Relaxed structures from a DFT study of NMe3 adsorbed on bare α-Al2O3(0001)

They can include metastable forms and reference structures, such as a clean host or a free molecule. Learned potentials proposed many of the starting structures, and made any amorphous part.

A slab (Al56C3H9NO84), relaxed in r2SCAN+rVV10 with the first 35 atoms held:
153
Lattice="12.5758 0 0 -6.2879 10.891 0 0 0 28" pbc="T T F"
Al 0.001 0 5
Al 8.085 1.556 5
Al 3.594 3.112 5
Al -0.897 4.668 5
Al 7.187 6.224 5
Al 2.696 7.78 5
Al -1.796 9.335 5
O 11.002 0.59 5.137
O 1.299 1.069 5.137
O 3.871 1.453 5.137
O 6.511 2.146 5.137
O 9.383 2.625 5.137
O -0.621 3.009 5.137
O 2.019 3.702 5.137
O 4.892 4.181 5.137
O 7.464 4.565 5.137
O -2.472 5.258 5.137
O 0.401 5.737 5.137
O 2.972 6.121 5.137
O 5.612 6.814 5.137
O -4.091 7.293 5.137
O -1.519 7.677 5.137
O 1.121 8.369 5.137
O 3.994 8.848 5.137
O 6.565 9.233 5.137
O -3.37 9.925 5.137
O -0.498 10.404 5.137
O 2.074 10.789 5.137
Al 5.391 1.038 6.002
Al 0.899 2.594 6.002
Al 8.984 4.149 6.002
Al 4.492 5.705 6.002
Al 0.001 7.261 6.002
Al -4.49 8.817 6.002
Al 3.594 10.373 6.002
Al 2.694 0.521 6.284
Al 10.782 2.075 6.284
Al 6.288 3.631 6.284
Al 1.797 5.185 6.284
Al -2.694 6.742 6.284
Al 5.391 8.299 6.284
Al 0.899 9.854 6.283
O 4.277 0.06 7.283
O 6.793 0.561 7.284
O 9.592 0.934 7.283
O -0.217 1.617 7.277
O 2.302 2.115 7.277
O 5.103 2.492 7.282
O 7.868 3.173 7.285
O 10.378 3.675 7.276
O 0.612 4.048 7.277
O 3.384 4.735 7.277
O 5.896 5.229 7.283
O 8.694 5.603 7.283
O -1.114 6.285 7.283
O 1.404 6.786 7.283
O 4.205 7.159 7.285
O 6.971 7.84 7.283
O -3.087 8.339 7.284
O -0.287 8.713 7.284
O 2.48 9.397 7.284
O 4.997 9.895 7.283
O -4.777 10.262 7.277
Al 0.007 0.004 8.173
Al 8.085 1.557 8.18
Al 3.588 3.116 8.173
Al -0.898 4.661 8.173
Al 7.187 6.224 8.179
Al 2.696 7.779 8.18
Al -1.796 9.335 8.18
Al 5.388 1.04 8.577
Al 0.899 2.594 8.61
Al 8.984 4.15 8.578
Al 4.492 5.705 8.578
Al 0 7.257 8.578
Al -4.491 8.817 8.578
Al 3.598 10.374 8.577
O 1.114 0.953 9.449
O -0.629 3.227 9.449
O 2.212 3.6 9.449
O 8.38 0.104 9.484
O 11.171 0.473 9.478
O 3.887 1.658 9.478
O 6.68 2.03 9.484
O 9.199 2.538 9.488
O 4.709 4.097 9.487
O 7.479 4.77 9.483
O -2.308 5.141 9.487
O 0.215 5.648 9.478
O 2.989 6.324 9.488
O 5.782 6.698 9.483
O 8.3 7.203 9.483
O -1.503 7.882 9.484
O 1.29 8.251 9.484
O 3.808 8.76 9.484
O 6.584 9.433 9.487
O -3.203 9.809 9.488
O -0.685 10.317 9.484
Al 2.678 0.539 10.477
Al 10.807 2.08 10.477
Al 6.282 3.63 10.48
Al 1.789 5.161 10.477
Al -2.69 6.736 10.48
Al 5.394 8.305 10.48
Al 0.899 9.854 10.479
Al 0.01 0.025 10.754
Al 8.093 1.558 10.763
Al 3.568 3.107 10.754
Al -0.88 4.647 10.754
Al 7.187 6.224 10.762
Al 2.693 7.772 10.763
Al -1.801 9.341 10.763
O 6.968 0.449 11.622
O 9.614 1.146 11.629
O -0.375 1.551 11.586
O 2.439 2.011 11.586
O 5.099 2.7 11.624
O 7.682 3.08 11.624
O -2.008 3.558 11.642
O 0.633 4.218 11.587
O 3.188 4.629 11.642
O 6.069 5.114 11.625
O 8.707 5.811 11.625
O -1.293 6.177 11.624
O 1.576 6.661 11.629
O 4.217 7.367 11.624
O 6.785 7.747 11.625
O -2.913 8.224 11.624
O -0.278 8.922 11.622
O 2.295 9.301 11.622
O 5.179 9.794 11.624
O -4.771 10.484 11.642
O -2.205 10.865 11.629
Al 5.39 1.04 11.701
Al 8.986 4.149 11.698
Al 4.49 5.703 11.698
Al -0.001 7.259 11.702
Al -4.491 8.819 11.698
Al 3.596 10.372 11.7
Al 0.899 2.593 12.081
N 0.899 2.59 14.069
H 0.123 0.634 14.177
H 2.48 1.202 14.171
H -1.093 1.915 14.174
H 2.981 2.896 14.181
H -0.406 4.24 14.184
H 1.312 4.653 14.179
C -0.116 1.627 14.557
C 2.241 2.191 14.558
C 0.574 3.95 14.562
H -0.12 1.621 15.652
H 2.246 2.187 15.652
H 0.573 3.953 15.656
